Relaxed structures from a DFT study of interstitial O at the 1/2⟨111⟩ edge dislocation in Mo (Im-3m)

They can include metastable forms and reference structures, such as a clean host or a free molecule. Learned potentials proposed many of the starting structures, and made any amorphous part.

The defect in the dipole's cell (Mo609O), relaxed in PBEsol with the first 424 atoms held:
610
Lattice="39.4671 0 0 0.48 30.9928 -2.5555 0 0 7.6665" pbc="T T T"
Mo 0.737 15.525 -1.279
Mo 19.166 15.548 -1.276
Mo 3.352 15.666 -1.283
Mo 16.553 15.688 -1.271
Mo 5.978 15.79 -1.285
Mo 13.926 15.808 -1.269
Mo 8.623 15.868 -1.281
Mo 11.278 15.875 -1.274
Mo 0.596 20.058 -1.292
Mo 19.305 20.083 -1.265
Mo 3.249 20.169 -1.292
Mo 16.651 20.191 -1.264
Mo 5.921 20.255 -1.288
Mo 8.605 20.305 -1.281
Mo 11.294 20.31 -1.274
Mo 13.979 20.27 -1.267
Mo 3.116 24.606 -1.279
Mo 16.776 24.633 -1.279
Mo 5.853 24.684 -1.278
Mo 8.585 24.732 -1.278
Mo 11.314 24.739 -1.277
Mo 14.043 24.704 -1.277
Mo 19.711 28.874 -1.284
Mo 2.982 28.958 -1.275
Mo 16.897 29.002 -1.282
Mo 5.782 29.067 -1.276
Mo 8.563 29.141 -1.276
Mo 14.105 29.103 -1.283
Mo 11.332 29.156 -1.281
Mo 7.921 9.15 -0.061
Mo 0.536 0.027 -0.001
Mo 17.433 0.123 -0.001
Mo 3.369 0.162 -0.002
Mo 6.193 0.287 -0.003
Mo 14.602 0.259 -0.001
Mo 8.998 0.365 -0.001
Mo 11.792 0.355 -0.001
Mo 26 4.092 0.002
Mo 34.255 4.121 -0.004
Mo 23.237 4.174 0.003
Mo 37.024 4.211 -0.005
Mo 0.342 4.321 -0.009
Mo 20.457 4.281 0.006
Mo 3.151 4.448 -0.015
Mo 17.654 4.41 0.012
Mo 6.005 4.602 -0.018
Mo 14.806 4.567 0.015
Mo 11.882 4.737 0
Mo 8.942 4.756 -0.001
Mo 26.061 8.509 -0.007
Mo 28.769 8.474 -0.003
Mo 31.477 8.481 0.001
Mo 34.185 8.527 0.005
Mo 23.36 8.578 -0.009
Mo 36.887 8.604 0.007
Mo 20.668 8.673 -0.008
Mo 39.581 8.703 0.005
Mo 2.783 8.817 0
Mo 17.996 8.785 -0.003
Mo 15.368 8.926 0.015
Mo 5.402 8.957 -0.021
Mo 10.372 9.237 0.008
Mo 28.786 12.909 -0.006
Mo 31.459 12.915 0.003
Mo 26.12 12.958 -0.013
Mo 34.122 12.977 0.009
Mo 23.472 13.054 -0.015
Mo 36.768 13.08 0.011
Mo 20.845 13.179 -0.012
Mo 39.395 13.207 0.009
Mo 2.541 13.349 0.006
Mo 18.233 13.32 -0.008
Mo 5.145 13.5 0.004
Mo 15.631 13.474 -0.004
Mo 7.76 13.626 0.002
Mo 13.021 13.609 -0.001
Mo 10.391 13.67 0
Mo 20.969 17.727 0.007
Mo 39.271 17.75 -0.011
Mo 2.426 17.883 -0.013
Mo 18.353 17.864 0.012
Mo 5.066 17.995 -0.012
Mo 15.719 17.981 0.014
Mo 7.724 18.072 -0.007
Mo 10.396 18.096 0.002
Mo 13.065 18.064 0.01
Mo 2.286 22.367 -0.008
Mo 15.813 22.448 0.007
Mo 18.508 22.36 0.006
Mo 4.986 22.452 -0.007
Mo 7.693 22.509 -0.004
Mo 10.401 22.529 0.001
Mo 13.109 22.507 0.004
Mo 2.124 26.756 0.004
Mo 18.688 26.756 -0.007
Mo 4.898 26.854 0.002
Mo 7.657 26.924 0.001
Mo 10.407 26.95 0
Mo 13.156 26.926 -0.003
Mo 15.914 26.857 -0.004
Mo 12.836 9.119 0.058
Mo 4.847 6.682 1.25
Mo 7.726 6.818 1.226
Mo 22.242 2.038 1.281
Mo 38.969 2.127 1.272
Mo 19.421 2.17 1.283
Mo 2.33 2.26 1.269
Mo 16.58 2.319 1.285
Mo 5.179 2.408 1.269
Mo 8.033 2.543 1.271
Mo 13.721 2.477 1.281
Mo 10.875 2.571 1.279
Mo 25.12 6.316 1.276
Mo 27.85 6.268 1.276
Mo 30.578 6.262 1.276
Mo 33.309 6.298 1.277
Mo 22.385 6.396 1.278
Mo 36.044 6.367 1.277
Mo 19.643 6.496 1.283
Mo 38.785 6.46 1.275
Mo 2.066 6.567 1.267
Mo 16.886 6.612 1.296
Mo 14.068 6.742 1.31
Mo 11.056 6.852 1.3
Mo 27.882 10.699 1.27
Mo 30.571 10.69 1.277
Mo 33.258 10.725 1.284
Mo 22.534 10.842 1.262
Mo 25.2 10.752 1.264
Mo 35.934 10.801 1.29
Mo 38.594 10.906 1.29
Mo 1.764 11.03 1.288
Mo 19.887 10.957 1.265
Mo 17.268 11.093 1.27
Mo 4.369 11.178 1.281
Mo 14.681 11.264 1.281
Mo 6.945 11.353 1.271
Mo 12.107 11.42 1.286
Mo 9.524 11.462 1.274
Mo 35.846 15.293 1.283
Mo 22.646 15.356 1.27
Mo 38.463 15.43 1.279
Mo 20.036 15.499 1.276
Mo 1.608 15.573 1.275
Mo 17.425 15.642 1.284
Mo 4.225 15.71 1.271
Mo 6.857 15.822 1.271
Mo 14.804 15.772 1.287
Mo 9.509 15.879 1.276
Mo 12.163 15.86 1.284
Mo 1.477 20.097 1.264
Mo 4.138 20.201 1.263
Mo 14.872 20.248 1.29
Mo 17.538 20.157 1.291
Mo 6.814 20.276 1.27
Mo 9.502 20.311 1.276
Mo 12.19 20.302 1.284
Mo 1.288 24.542 1.279
Mo 4.029 24.635 1.277
Mo 17.689 24.604 1.276
Mo 6.765 24.704 1.276
Mo 9.495 24.739 1.278
Mo 12.223 24.732 1.278
Mo 14.953 24.684 1.278
Mo 1.106 28.876 1.282
Mo 3.917 28.997 1.28
Mo 17.833 28.961 1.272
Mo 6.712 29.097 1.28
Mo 12.255 29.145 1.275
Mo 15.033 29.074 1.272
Mo 9.486 29.154 1.278
Mo 37.95 4.246 2.55
Mo 1.275 4.361 2.545
Mo 4.096 4.495 2.539
Mo 6.971 4.659 2.537
Mo 26.964 8.493 2.55
Mo 21.564 8.639 2.547
Mo 24.26 8.552 2.547
Mo 6.254 9.014 2.521
Mo 8.748 9.203 2.507
Mo 27.007 12.936 2.544
Mo 24.353 13.019 2.54
Mo 21.718 13.135 2.542
Mo 19.102 13.271 2.546
Mo 0.676 17.796 2.544
Mo 3.303 17.923 2.542
Mo 5.95 18.025 2.544
Mo 3.185 22.398 2.547
Mo 5.887 22.475 2.549
Mo 1.48 0.072 2.554
Mo 18.378 0.075 2.554
Mo 4.312 0.206 2.554
Mo 15.544 0.216 2.554
Mo 7.13 0.321 2.553
Mo 12.727 0.331 2.556
Mo 9.93 0.373 2.554
Mo 24.16 4.143 2.558
Mo 35.176 4.148 2.552
Mo 21.386 4.243 2.561
Mo 18.592 4.365 2.566
Mo 15.761 4.51 2.57
Mo 12.871 4.684 2.567
Mo 9.923 4.78 2.555
Mo 29.671 8.472 2.554
Mo 32.38 8.492 2.558
Mo 35.087 8.55 2.561
Mo 37.787 8.635 2.562
Mo 1.008 8.739 2.56
Mo 18.882 8.746 2.551
Mo 3.665 8.86 2.552
Mo 16.235 8.876 2.562
Mo 13.665 9.045 2.599
Mo 11.18 9.222 2.593
Mo 29.677 12.905 2.552
Mo 32.348 12.93 2.561
Mo 35.006 13.008 2.566
Mo 37.646 13.12 2.566
Mo 0.801 13.253 2.564
Mo 3.409 13.399 2.561
Mo 16.498 13.422 2.551
Mo 6.015 13.547 2.559
Mo 13.892 13.569 2.553
Mo 8.635 13.652 2.557
Mo 11.269 13.661 2.556
Mo 19.227 17.82 2.566
Mo 16.6 17.945 2.569
Mo 13.952 18.041 2.567
Mo 8.614 18.086 2.55
Mo 11.287 18.092 2.56
Mo 16.712 22.421 2.562
Mo 8.596 22.52 2.553
Mo 11.304 22.526 2.557
Mo 14.012 22.491 2.56
Mo 3.05 26.791 2.558
Mo 16.837 26.826 2.55
Mo 5.819 26.882 2.557
Mo 8.574 26.938 2.556
Mo 11.323 26.948 2.554
Mo 14.074 26.907 2.552
Mo 39.539 30.976 2.555
Mo 37.092 2.045 3.829
Mo 20.364 2.124 3.837
Mo 0.443 2.17 3.827
Mo 3.277 2.308 3.824
Mo 17.53 2.267 3.84
Mo 14.674 2.425 3.839
Mo 6.132 2.458 3.825
Mo 8.98 2.568 3.826
Mo 11.822 2.555 3.837
Mo 26.031 6.296 3.831
Mo 28.759 6.262 3.831
Mo 31.488 6.269 3.831
Mo 34.22 6.318 3.832
Mo 23.297 6.366 3.832
Mo 36.957 6.397 3.832
Mo 0.233 6.494 3.828
Mo 20.558 6.461 3.835
Mo 2.987 6.605 3.816
Mo 17.809 6.572 3.845
Mo 5.788 6.724 3.801
Mo 8.73 6.847 3.791
Mo 26.093 10.73 3.821
Mo 28.778 10.691 3.827
Mo 31.467 10.697 3.834
Mo 34.152 10.747 3.842
Mo 23.421 10.809 3.817
Mo 36.823 10.834 3.845
Mo 20.767 10.916 3.819
Mo 39.476 10.945 3.845
Mo 18.138 11.045 3.824
Mo 2.636 11.076 3.842
Mo 5.231 11.236 3.833
Mo 15.54 11.203 3.832
Mo 7.805 11.399 3.826
Mo 12.967 11.376 3.841
Mo 10.387 11.468 3.835
Mo 23.518 15.311 3.824
Mo 36.719 15.337 3.837
Mo 20.905 15.451 3.829
Mo 39.334 15.478 3.833
Mo 2.48 15.62 3.828
Mo 18.296 15.595 3.837
Mo 15.679 15.732 3.841
Mo 5.101 15.752 3.825
Mo 7.739 15.848 3.828
Mo 13.045 15.837 3.841
Mo 10.394 15.881 3.835
Mo 2.362 20.134 3.819
Mo 18.423 20.121 3.846
Mo 5.028 20.23 3.821
Mo 15.762 20.221 3.846
Mo 7.709 20.293 3.827
Mo 10.398 20.313 3.834
Mo 13.085 20.288 3.841
Mo 2.202 24.575 3.833
Mo 18.602 24.572 3.83
Mo 4.942 24.661 3.832
Mo 7.675 24.72 3.832
Mo 10.405 24.741 3.833
Mo 13.133 24.72 3.833
Mo 15.864 24.66 3.832
Mo 2.045 28.918 3.836
Mo 18.771 28.919 3.827
Mo 4.851 29.034 3.835
Mo 15.964 29.04 3.828
Mo 7.638 29.122 3.835
Mo 13.179 29.128 3.829
Mo 10.409 29.159 3.832
Mo 15.018 6.695 3.86
Mo 12.106 6.833 3.881
Mo 19.324 0.027 5.11
Mo 2.425 0.117 5.11
Mo 5.254 0.248 5.109
Mo 16.488 0.17 5.109
Mo 8.065 0.348 5.109
Mo 13.663 0.298 5.111
Mo 10.86 0.369 5.109
Mo 25.081 4.116 5.113
Mo 33.335 4.097 5.107
Mo 22.313 4.207 5.115
Mo 36.099 4.179 5.106
Mo 19.526 4.322 5.119
Mo 38.878 4.283 5.103
Mo 2.211 4.403 5.099
Mo 5.047 4.546 5.093
Mo 16.71 4.458 5.126
Mo 13.843 4.626 5.127
Mo 7.948 4.712 5.099
Mo 10.895 4.772 5.108
Mo 25.16 8.528 5.103
Mo 27.866 8.482 5.106
Mo 30.574 8.474 5.11
Mo 33.283 8.508 5.114
Mo 22.462 8.607 5.102
Mo 35.988 8.576 5.117
Mo 19.774 8.708 5.104
Mo 38.685 8.668 5.117
Mo 1.898 8.776 5.114
Mo 17.114 8.829 5.112
Mo 4.54 8.907 5.101
Mo 14.512 8.981 5.139
Mo 7.095 9.082 5.061
Mo 9.574 9.234 5.087
Mo 27.895 12.919 5.101
Mo 30.568 12.907 5.111
Mo 25.235 12.986 5.096
Mo 33.236 12.951 5.118
Mo 35.888 13.042 5.121
Mo 22.594 13.093 5.096
Mo 19.972 13.224 5.099
Mo 38.521 13.163 5.121
Mo 1.672 13.3 5.119
Mo 4.277 13.45 5.115
Mo 17.365 13.37 5.104
Mo 14.762 13.523 5.107
Mo 6.886 13.59 5.114
Mo 12.146 13.64 5.111
Mo 9.513 13.667 5.112
Mo 38.4 17.703 5.101
Mo 1.55 17.84 5.099
Mo 20.099 17.774 5.12
Mo 17.478 17.906 5.124
Mo 4.184 17.96 5.098
Mo 14.837 18.013 5.123
Mo 6.836 18.051 5.101
Mo 9.504 18.094 5.109
Mo 12.177 18.081 5.118
Mo 1.388 22.334 5.103
Mo 4.085 22.426 5.103
Mo 17.611 22.392 5.118
Mo 6.79 22.494 5.105
Mo 9.499 22.527 5.11
Mo 12.207 22.519 5.113
Mo 14.913 22.471 5.117
Mo 1.196 26.72 5.116
Mo 3.974 26.824 5.113
Mo 17.761 26.792 5.105
Mo 6.739 26.905 5.112
Mo 9.491 26.947 5.111
Mo 12.239 26.94 5.108
Mo 14.993 26.884 5.107
Mo 20.75 30.972 5.11
Mo 12.011 9.179 5.168
Mo 6.746 6.771 6.35
Mo 21.304 2.08 6.392
Mo 38.03 2.085 6.383
Mo 1.385 2.214 6.382
Mo 18.477 2.218 6.394
Mo 4.227 2.357 6.38
Mo 15.628 2.372 6.396
Mo 7.084 2.505 6.384
Mo 12.77 2.521 6.391
Mo 9.927 2.575 6.386
Mo 24.209 6.34 6.387
Mo 26.94 6.28 6.386
Mo 29.668 6.26 6.387
Mo 32.398 6.281 6.387
Mo 35.132 6.341 6.387
Mo 21.472 6.427 6.389
Mo 37.871 6.428 6.387
Mo 1.149 6.53 6.381
Mo 18.727 6.533 6.397
Mo 3.913 6.644 6.367
Mo 15.956 6.653 6.412
Mo 13.098 6.794 6.433
Mo 9.837 6.851 6.375
Mo 26.987 10.712 6.378
Mo 29.674 10.688 6.385
Mo 32.363 10.709 6.392
Mo 24.31 10.779 6.374
Mo 35.044 10.772 6.399
Mo 21.649 10.878 6.373
Mo 37.71 10.868 6.401
Mo 0.888 10.987 6.401
Mo 19.011 11 6.377
Mo 3.505 11.125 6.396
Mo 16.403 11.146 6.383
Mo 6.089 11.297 6.385
Mo 13.826 11.325 6.396
Mo 8.665 11.438 6.381
Mo 11.248 11.452 6.396
Mo 24.392 15.267 6.378
Mo 21.775 15.403 6.383
Mo 37.592 15.383 6.391
O 29.771 24.655 -1.76
Mo 29.685 19.517 -1.269
Mo 27.105 19.629 -1.284
Mo 32.278 19.585 -1.261
Mo 24.53 19.799 -1.272
Mo 34.85 19.762 -1.277
Mo 37.442 19.924 -1.288
Mo 21.932 19.951 -1.268
Mo 27.817 24.129 -1.3
Mo 24.993 24.303 -1.3
Mo 22.252 24.428 -1.292
Mo 37.107 24.401 -1.266
Mo 0.377 24.509 -1.276
Mo 19.51 24.538 -1.281
Mo 31.086 28.399 -1.288
Mo 28.235 28.457 -1.283
Mo 25.382 28.588 -1.29
Mo 33.95 28.55 -1.272
Mo 22.535 28.74 -1.287
Mo 36.803 28.701 -1.273
Mo 39.635 28.836 -1.273
Mo 31.639 24.001 -1.18
Mo 34.357 24.269 -1.245
Mo 28.751 4.053 -0.002
Mo 31.499 4.062 -0.004
Mo 28.801 17.339 0.001
Mo 31.438 17.341 0.002
Mo 26.179 17.433 0.003
Mo 34.061 17.448 -0.002
Mo 23.573 17.575 0.003
Mo 36.665 17.6 -0.005
Mo 28.89 21.782 -0.024
Mo 31.337 21.765 0.048
Mo 26.401 21.959 -0.03
Mo 33.838 21.978 0.034
Mo 23.826 22.121 -0.003
Mo 36.424 22.138 0.002
Mo 21.184 22.251 0.004
Mo 39.072 22.261 -0.006
Mo 30.156 26.161 -0.019
Mo 27.157 26.322 -0.002
Mo 33.132 26.344 0.02
Mo 24.285 26.502 -0.018
Mo 35.996 26.519 0.015
Mo 21.472 26.637 -0.012
Mo 38.806 26.647 0.009
Mo 30.143 30.617 -0.009
Mo 27.344 30.674 -0.002
Mo 32.939 30.671 -0.006
Mo 24.524 30.792 -0.003
Mo 35.763 30.799 -0.002
Mo 21.691 30.929 -0.002
Mo 38.596 30.933 -0.001
Mo 25.958 24.256 1.242
Mo 30.586 1.842 1.272
Mo 25.039 1.931 1.278
Mo 27.821 1.857 1.277
Mo 33.36 1.904 1.272
Mo 36.156 2.006 1.274
Mo 27.909 15.141 1.272
Mo 30.563 15.119 1.278
Mo 25.267 15.227 1.268
Mo 33.215 15.177 1.285
Mo 30.552 19.531 1.292
Mo 27.969 19.59 1.273
Mo 33.137 19.636 1.288
Mo 25.389 19.734 1.278
Mo 35.713 19.818 1.275
Mo 22.8 19.903 1.287
Mo 20.183 20.04 1.29
Mo 38.314 19.969 1.266
Mo 35.252 24.319 1.305
Mo 23.166 24.386 1.263
Mo 38.019 24.436 1.284
Mo 20.425 24.502 1.271
Mo 29.196 28.412 1.26
Mo 32.036 28.441 1.267
Mo 26.335 28.534 1.268
Mo 34.9 28.598 1.281
Mo 23.481 28.691 1.266
Mo 37.75 28.748 1.284
Mo 20.647 28.832 1.269
Mo 28.907 24.128 1.364
Mo 32.387 24.169 1.36
Mo 37.533 17.65 2.548
Mo 27.233 21.882 2.515
Mo 24.695 22.068 2.546
Mo 0.496 22.298 2.547
Mo 31.116 26.225 2.544
Mo 28.156 26.272 2.549
Mo 25.238 26.448 2.536
Mo 22.408 26.595 2.541
Mo 19.612 26.718 2.547
Mo 28.277 30.648 2.547
Mo 31.073 30.63 2.545
Mo 25.46 30.753 2.548
Mo 29.667 4.049 2.553
Mo 26.918 4.075 2.556
Mo 32.416 4.077 2.551
Mo 29.681 17.331 2.556
Mo 27.05 17.389 2.556
Mo 32.315 17.368 2.556
Mo 24.441 17.526 2.558
Mo 34.93 17.498 2.554
Mo 21.839 17.678 2.562
Mo 29.71 21.796 2.557
Mo 32.166 21.842 2.618
Mo 34.685 22.039 2.571
Mo 22.07 22.213 2.559
Mo 37.3 22.183 2.553
Mo 19.401 22.323 2.562
Mo 34.086 26.403 2.564
Mo 36.935 26.56 2.568
Mo 39.737 26.683 2.561
Mo 33.877 30.712 2.551
Mo 36.706 30.844 2.554
Mo 22.637 30.881 2.553
Mo 28.744 1.844 3.829
Mo 25.97 1.898 3.832
Mo 31.508 1.856 3.827
Mo 34.288 1.932 3.829
Mo 23.174 2.002 3.834
Mo 28.792 15.124 3.829
Mo 31.447 15.132 3.836
Mo 26.145 15.193 3.824
Mo 34.095 15.209 3.841
Mo 28.819 19.541 3.825
Mo 31.41 19.557 3.844
Mo 26.244 19.675 3.831
Mo 33.992 19.696 3.838
Mo 23.666 19.854 3.841
Mo 36.574 19.873 3.826
Mo 21.058 19.996 3.844
Mo 39.189 20.013 3.82
Mo 26.9 24.193 3.774
Mo 24.096 24.35 3.81
Mo 36.186 24.359 3.849
Mo 21.334 24.464 3.827
Mo 38.933 24.474 3.836
Mo 30.137 28.43 3.819
Mo 27.267 28.511 3.806
Mo 32.987 28.494 3.826
Mo 24.43 28.64 3.823
Mo 35.852 28.651 3.837
Mo 21.587 28.787 3.823
Mo 38.693 28.792 3.838
Mo 30.366 24.13 3.92
Mo 33.373 24.223 3.87
Mo 27.835 4.061 5.11
Mo 30.583 4.053 5.107
Mo 30.559 17.329 5.114
Mo 27.924 17.358 5.112
Mo 33.188 17.405 5.109
Mo 25.31 17.479 5.115
Mo 35.799 17.547 5.108
Mo 22.706 17.627 5.116
Mo 30.515 21.697 5.125
Mo 28.068 21.812 5.071
Mo 25.558 22.027 5.095
Mo 35.551 22.089 5.12
Mo 22.951 22.167 5.11
Mo 38.184 22.224 5.105
Mo 20.294 22.288 5.117
Mo 29.021 26.349 5.051
Mo 32.206 26.304 5.108
Mo 26.193 26.387 5.094
Mo 35.049 26.466 5.122
Mo 23.34 26.553 5.091
Mo 37.874 26.605 5.12
Mo 20.543 26.679 5.101
Mo 29.21 30.63 5.103
Mo 32.007 30.648 5.107
Mo 26.405 30.71 5.107
Mo 23.579 30.836 5.109
Mo 34.818 30.754 5.108
Mo 37.651 30.888 5.11
Mo 33 21.9 5.151
Mo 29.666 1.84 6.384
Mo 26.896 1.874 6.387
Mo 32.434 1.877 6.383
Mo 24.109 1.964 6.389
Mo 35.221 1.968 6.385
Mo 29.677 15.118 6.387
Mo 27.025 15.162 6.381
Mo 32.333 15.15 6.394
Mo 34.972 15.248 6.396
